Relaxed structures from a DFT study of atomic O adsorbed on Si-terminated C54-TiSi2(111)

They can include metastable forms and reference structures, such as a clean host or a free molecule. Learned potentials proposed many of the starting structures, and made any amorphous part.

A slab (OSi48Ti24), relaxed in rev-vdW-DF2 with the first 30 atoms held:
73
Lattice="11.8869 0 0 -3.2621 11.4608 0 0 0 20" pbc="T T F"
Si 0.07 2.651 6
Si 6.014 2.651 6
Si 2.945 6.471 6
Si 8.889 6.471 6
Si -0.123 10.292 6
Si 5.82 10.292 6
Si 3.042 1.896 6.934
Si 8.986 1.896 6.934
Si -0.026 5.716 6.934
Si 5.917 5.716 6.934
Si 2.849 9.536 6.934
Si 8.792 9.536 6.934
Ti 5.072 0.384 7.256
Ti 11.016 0.384 7.256
Ti 2.004 4.204 7.256
Ti 7.947 4.204 7.256
Ti -1.065 8.024 7.256
Ti 4.879 8.024 7.256
Ti -0.968 3.448 8.19
Ti 4.975 3.448 8.19
Ti 1.907 7.269 8.19
Ti 7.85 7.269 8.19
Ti -1.162 11.089 8.19
Ti 4.782 11.089 8.19
Si 1.062 1.936 8.512
Si 7.005 1.936 8.512
Si 3.937 5.757 8.512
Si 9.88 5.757 8.512
Si 0.868 9.577 8.512
Si 6.812 9.577 8.512
Si 3.988 1.205 9.45
Si 0.946 5.029 9.445
Si 3.786 8.875 9.443
Si 9.94 1.209 9.454
Si 6.879 5.026 9.46
Si -2.148 8.844 9.467
Si 2.914 3.445 9.723
Si 8.864 3.452 9.724
Si -0.155 7.26 9.732
Si 5.775 7.266 9.707
Si 2.722 11.107 9.741
Si 8.679 11.095 9.726
Si -0.033 2.696 10.532
Si 5.875 2.706 10.538
Si 2.819 6.533 10.523
Si -0.254 10.328 10.54
Si 8.774 6.535 10.59
Si 5.689 10.341 10.561
Ti 1.996 1.175 11.124
Ti 7.917 1.199 11.113
Ti -1.052 4.985 11.088
Ti 4.846 5.014 11.111
Ti 1.788 8.829 11.127
Ti 7.704 8.833 11.22
Ti 4.883 0.455 11.886
Ti 10.908 0.451 11.876
Ti 7.861 4.226 11.918
Ti 1.878 4.281 11.887
Ti -1.221 8.066 11.909
Ti 4.798 8.146 11.911
Si 9.794 2.72 12.224
Si 6.737 6.378 12.226
Si 3.82 2.757 12.259
Si 0.743 6.563 12.275
Si -2.334 10.368 12.287
Si 3.549 10.393 12.278
O 6.598 7.954 12.797
Si 0.235 2.61 12.893
Si 6.166 2.569 12.889
Si 9.24 6.222 12.916
Si 3.099 6.466 12.868
Si 0.002 10.229 12.899
Si 5.739 10.724 12.938

A slab (OSi48Ti24), relaxed in rev-vdW-DF2 with the first 30 atoms held:
73
Lattice="11.8869 0 0 -3.2621 11.4608 0 0 0 20" pbc="T T F"
Si 0.07 2.651 6
Si 6.014 2.651 6
Si 2.945 6.471 6
Si 8.889 6.471 6
Si -0.123 10.292 6
Si 5.82 10.292 6
Si 3.042 1.896 6.934
Si 8.986 1.896 6.934
Si -0.026 5.716 6.934
Si 5.917 5.716 6.934
Si 2.849 9.536 6.934
Si 8.792 9.536 6.934
Ti 5.072 0.384 7.256
Ti 11.016 0.384 7.256
Ti 2.004 4.204 7.256
Ti 7.947 4.204 7.256
Ti -1.065 8.024 7.256
Ti 4.879 8.024 7.256
Ti -0.968 3.448 8.19
Ti 4.975 3.448 8.19
Ti 1.907 7.269 8.19
Ti 7.85 7.269 8.19
Ti -1.162 11.089 8.19
Ti 4.782 11.089 8.19
Si 1.062 1.936 8.512
Si 7.005 1.936 8.512
Si 3.937 5.757 8.512
Si 9.88 5.757 8.512
Si 0.868 9.577 8.512
Si 6.812 9.577 8.512
Si 6.879 5.039 9.447
Si 3.789 8.869 9.44
Si 3.988 1.209 9.453
Si 9.941 1.207 9.455
Si 0.939 5.029 9.453
Si -2.144 8.848 9.456
Si 2.908 3.453 9.718
Si 8.866 3.452 9.73
Si -0.151 7.263 9.714
Si 5.765 7.285 9.733
Si 2.727 11.108 9.718
Si 8.673 11.096 9.731
Si -0.065 2.691 10.548
Si 5.906 2.681 10.537
Si 8.782 6.528 10.547
Si -0.26 10.35 10.53
Si 5.717 10.358 10.527
Si 2.842 6.549 10.621
Ti 1.983 1.178 11.121
Ti 7.943 1.183 11.12
Ti -1.064 5.005 11.121
Ti 4.868 4.968 11.063
Ti 1.763 8.847 11.059
Ti 7.744 8.828 11.155
Ti 4.933 0.427 11.887
Ti 10.886 0.444 11.895
Ti 1.887 4.236 11.915
Ti 7.812 4.247 11.901
Ti -1.183 8.067 11.89
Si 6.739 6.536 12.149
Ti 4.683 8.033 12.079
Si 3.836 2.702 12.21
Si 0.832 6.584 12.204
Si 3.629 10.404 12.233
Si 9.778 2.745 12.263
Si -2.308 10.381 12.255
Si 0.23 2.595 12.911
Si 6.16 2.581 12.902
Si 9.055 6.4 12.913
Si 0.031 10.219 12.886
Si 5.951 10.25 12.879
Si 3.179 6.001 13.062
O 3.932 7.312 13.688

A slab (OSi48Ti24), relaxed in rev-vdW-DF2 with the first 30 atoms held:
73
Lattice="11.8869 0 0 -3.2621 11.4608 0 0 0 20" pbc="T T F"
Si 0.07 2.651 6
Si 6.014 2.651 6
Si 2.945 6.471 6
Si 8.889 6.471 6
Si -0.123 10.292 6
Si 5.82 10.292 6
Si 3.042 1.896 6.934
Si 8.986 1.896 6.934
Si -0.026 5.716 6.934
Si 5.917 5.716 6.934
Si 2.849 9.536 6.934
Si 8.792 9.536 6.934
Ti 5.072 0.384 7.256
Ti 11.016 0.384 7.256
Ti 2.004 4.204 7.256
Ti 7.947 4.204 7.256
Ti -1.065 8.024 7.256
Ti 4.879 8.024 7.256
Ti -0.968 3.448 8.19
Ti 4.975 3.448 8.19
Ti 1.907 7.269 8.19
Ti 7.85 7.269 8.19
Ti -1.162 11.089 8.19
Ti 4.782 11.089 8.19
Si 1.062 1.936 8.512
Si 7.005 1.936 8.512
Si 3.937 5.757 8.512
Si 9.88 5.757 8.512
Si 0.868 9.577 8.512
Si 6.812 9.577 8.512
Si -2.152 8.842 9.439
Si 3.994 1.203 9.462
Si 9.94 1.215 9.459
Si 0.93 5.035 9.462
Si 6.874 5.027 9.457
Si 3.814 8.849 9.458
Si 2.922 3.452 9.738
Si 8.87 3.455 9.733
Si -0.152 7.278 9.731
Si 5.8 7.268 9.733
Si 2.72 11.085 9.726
Si 8.659 11.102 9.709
Si -0.054 2.716 10.538
Si 5.897 2.701 10.535
Si 2.837 6.519 10.545
Si 8.777 6.523 10.53
Si 5.704 10.351 10.536
Si -0.267 10.351 10.599
Ti 1.978 1.191 11.108
Ti 7.932 1.183 11.125
Ti -1.071 5.012 11.145
Ti 4.872 4.995 11.131
Ti 1.803 8.814 11.114
Ti 7.736 8.819 11.107
Ti 10.889 0.44 11.891
Ti 4.96 0.455 11.907
Ti 1.862 4.271 11.904
Ti 7.803 4.261 11.896
Ti -1.203 8.089 11.921
Ti 4.743 8.084 11.893
Si 0.763 6.573 12.244
Si -2.303 10.392 12.234
Si 3.648 10.384 12.237
Si 3.794 2.729 12.268
Si 9.763 2.741 12.259
Si 6.68 6.563 12.265
Si 0.222 2.584 12.894
Si 6.137 2.623 12.894
Si 3.096 6.417 12.908
Si 9.01 6.416 12.884
Si 5.984 10.219 12.892
Si 0.331 10.153 12.974
O -1.231 9.604 13.455

A slab (OSi48Ti24), relaxed in rev-vdW-DF2 with the first 30 atoms held:
73
Lattice="11.8869 0 0 -3.2621 11.4608 0 0 0 20" pbc="T T F"
Si 0.07 2.651 6
Si 6.014 2.651 6
Si 2.945 6.471 6
Si 8.889 6.471 6
Si -0.123 10.292 6
Si 5.82 10.292 6
Si 3.042 1.896 6.934
Si 8.986 1.896 6.934
Si -0.026 5.716 6.934
Si 5.917 5.716 6.934
Si 2.849 9.536 6.934
Si 8.792 9.536 6.934
Ti 5.072 0.384 7.256
Ti 11.016 0.384 7.256
Ti 2.004 4.204 7.256
Ti 7.947 4.204 7.256
Ti -1.065 8.024 7.256
Ti 4.879 8.024 7.256
Ti -0.968 3.448 8.19
Ti 4.975 3.448 8.19
Ti 1.907 7.269 8.19
Ti 7.85 7.269 8.19
Ti -1.162 11.089 8.19
Ti 4.782 11.089 8.19
Si 1.062 1.936 8.512
Si 7.005 1.936 8.512
Si 3.937 5.757 8.512
Si 9.88 5.757 8.512
Si 0.868 9.577 8.512
Si 6.812 9.577 8.512
Si -2.111 8.847 9.447
Si 3.791 8.854 9.438
Si 4.003 1.203 9.464
Si 9.934 1.204 9.456
Si 0.935 5.016 9.453
Si 6.877 5.036 9.468
Si 2.92 3.439 9.731
Si 8.857 3.458 9.734
Si -0.14 7.257 9.737
Si 5.792 7.283 9.717
Si 2.729 11.092 9.732
Si 8.67 11.077 9.735
Si -0.054 2.674 10.538
Si 5.88 2.725 10.535
Si 2.81 6.507 10.537
Si -0.235 10.329 10.54
Si 8.796 6.543 10.57
Si 5.684 10.381 10.629
Ti 1.988 1.162 11.128
Ti 7.898 1.206 11.076
Ti -1.069 4.975 11.105
Ti 4.86 5.026 11.145
Ti 1.814 8.825 11.134
Ti 7.745 8.828 11.062
Ti 4.973 0.427 11.909
Ti 10.858 0.396 11.904
Ti 1.859 4.245 11.895
Ti 7.838 4.275 11.93
Ti -1.202 8.073 11.902
Ti 4.697 8.06 11.86
Si 3.83 2.73 12.248
Si 9.75 2.688 12.243
Si 6.773 6.575 12.173
Si 0.736 6.542 12.267
Si -2.338 10.356 12.293
Si 3.762 10.388 12.26
Si 0.201 2.575 12.897
Si 6.178 2.592 12.888
Si 9.206 6.283 12.925
Si 3.073 6.403 12.9
Si 0.012 10.248 12.893
O 6.569 8.198 12.966
Si 6.137 9.973 13.043

A slab (OSi48Ti24), relaxed in rev-vdW-DF2 with the first 30 atoms held:
73
Lattice="11.8869 0 0 -3.2621 11.4608 0 0 0 20" pbc="T T F"
Si 0.07 2.651 6
Si 6.014 2.651 6
Si 2.945 6.471 6
Si 8.889 6.471 6
Si -0.123 10.292 6
Si 5.82 10.292 6
Si 3.042 1.896 6.934
Si 8.986 1.896 6.934
Si -0.026 5.716 6.934
Si 5.917 5.716 6.934
Si 2.849 9.536 6.934
Si 8.792 9.536 6.934
Ti 5.072 0.384 7.256
Ti 11.016 0.384 7.256
Ti 2.004 4.204 7.256
Ti 7.947 4.204 7.256
Ti -1.065 8.024 7.256
Ti 4.879 8.024 7.256
Ti -0.968 3.448 8.19
Ti 4.975 3.448 8.19
Ti 1.907 7.269 8.19
Ti 7.85 7.269 8.19
Ti -1.162 11.089 8.19
Ti 4.782 11.089 8.19
Si 1.062 1.936 8.512
Si 7.005 1.936 8.512
Si 3.937 5.757 8.512
Si 9.88 5.757 8.512
Si 0.868 9.577 8.512
Si 6.812 9.577 8.512
Si 4.005 1.216 9.464
Si 9.93 1.231 9.454
Si 0.933 5.037 9.454
Si 6.867 5.018 9.454
Si 3.807 8.848 9.459
Si -2.154 8.851 9.465
Si 2.932 3.439 9.741
Si 8.865 3.459 9.725
Si 5.782 7.25 9.725
Si -0.145 7.282 9.725
Si 2.743 11.096 9.746
Si 8.637 11.134 9.699
Si 5.896 2.683 10.538
Si 2.825 6.512 10.544
Si 8.742 6.517 10.538
Si 5.676 10.34 10.522
Si -0.165 10.374 10.524
Si -0.039 2.775 10.6
Ti 7.951 1.189 11.139
Ti 4.867 4.984 11.122
Ti -1.111 5.051 11.065
Ti 1.81 8.815 11.134
Ti 7.687 8.797 11.106
Ti 1.967 1.146 11.238
Ti 4.922 0.444 11.899
Ti 7.835 4.233 11.891
Ti 1.882 4.282 11.874
Ti -1.165 8.003 11.914
Ti 4.746 8.077 11.899
Ti 10.984 0.453 11.957
Si -2.253 10.206 11.955
Si 6.704 6.536 12.249
Si 3.781 2.738 12.329
Si 9.872 2.766 12.306
Si 0.775 6.525 12.255
Si 3.614 10.393 12.287
Si 6.13 2.614 12.893
Si 3.12 6.404 12.903
Si 9.046 6.371 12.897
Si 0.023 10.192 12.893
Si 5.962 10.273 12.865
O 0.726 1.033 13.065
Si 0.292 2.67 13.095
